Relaxed crystal structures

KNbI3Br3 (R3m), relaxed in r2SCAN+rVV10:
{"group": "R3m", "cell": {"a": 7.748, "c": 18.501}, "sites": [["K", "3a", 0, 0, 0], ["Nb", "3a", 0, 0, 0.2436], ["I", "9b", 0.1657, 0.8343, 0.3323], ["Br", "9b", 0.1772, 0.8228, 0.8342]]}

KNbCl6 (P312), relaxed in r2SCAN+rVV10:
{"group": "P312", "cell": {"a": 6.449, "c": 6.669}, "sites": [["K", "1d", "1/3", "2/3", 0.5], ["Nb", "1a", 0, 0, 0], ["Cl", "6l", 0.3088, 0.2897, 0.2041]]}

KNbCl6 (P21), relaxed in r2SCAN+rVV10:
{"group": "P2_1", "cell": {"a": 6.21, "b": 11.765, "c": 6.147, "beta": 97.24}, "sites": [["K", "2a", 0.0686, 0, 0.015], ["Nb", "2a", 0.3197, 0.2984, 0.4014], ["Cl", "2a", 0.0184, 0.7538, 0.8234], ["Cl", "2a", 0.1405, 0.4619, 0.52], ["Cl", "2a", 0.2064, 0.1917, 0.6863], ["Cl", "2a", 0.4232, 0.4151, 0.1129], ["Cl", "2a", 0.3534, 0.8391, 0.3847], ["Cl", "2a", 0.4681, 0.1397, 0.2465]]}

KNbCl6 (P-6c2), relaxed in r2SCAN+rVV10:
{"group": "P-6c2", "cell": {"a": 6.398, "c": 13.612}, "sites": [["K", "2d", "1/3", "2/3", 0.25], ["Nb", "2a", 0, 0, 0], ["Cl", "12l", 0.31, 0.2938, 0.0999]]}

KNbCl6 (Cc), relaxed in r2SCAN+rVV10:
{"group": "Cc", "cell": {"a": 10.317, "b": 7.224, "c": 12.592, "beta": 90.73}, "sites": [["K", "4a", 0, 0.0449, 0], ["Nb", "4a", 0.1155, 0.4412, 0.7692], ["Cl", "4a", 0.1046, 0.2653, 0.3501], ["Cl", "4a", 0.138, 0.1411, 0.6958], ["Cl", "4a", 0.2338, 0.3248, 0.9216], ["Cl", "4a", 0.3115, 0.4729, 0.1897], ["Cl", "4a", 0.42, 0.1365, 0.3526], ["Cl", "4a", 0.4958, 0.0405, 0.6204]]}

KNbCl6 (P-4n2), relaxed in r2SCAN+rVV10:
{"group": "P-4n2", "cell": {"a": 6.69, "c": 10.227}, "sites": [["K", "2c", 0, 0.5, 0.25], ["Nb", "2a", 0, 0, 0], ["Cl", "4e", 0, 0, 0.2324], ["Cl", "8i", 0.1898, 0.2971, -0.005]]}

KNbBr6 (I-4), relaxed in r2SCAN+rVV10:
{"group": "I-4", "cell": {"a": 7.035, "c": 10.825}, "sites": [["K", "2c", 0, 0.5, 0.25], ["Nb", "2a", 0, 0, 0], ["Br", "4e", 0, 0, 0.2349], ["Br", "8g", 0.1875, 0.3053, -0.0059]]}
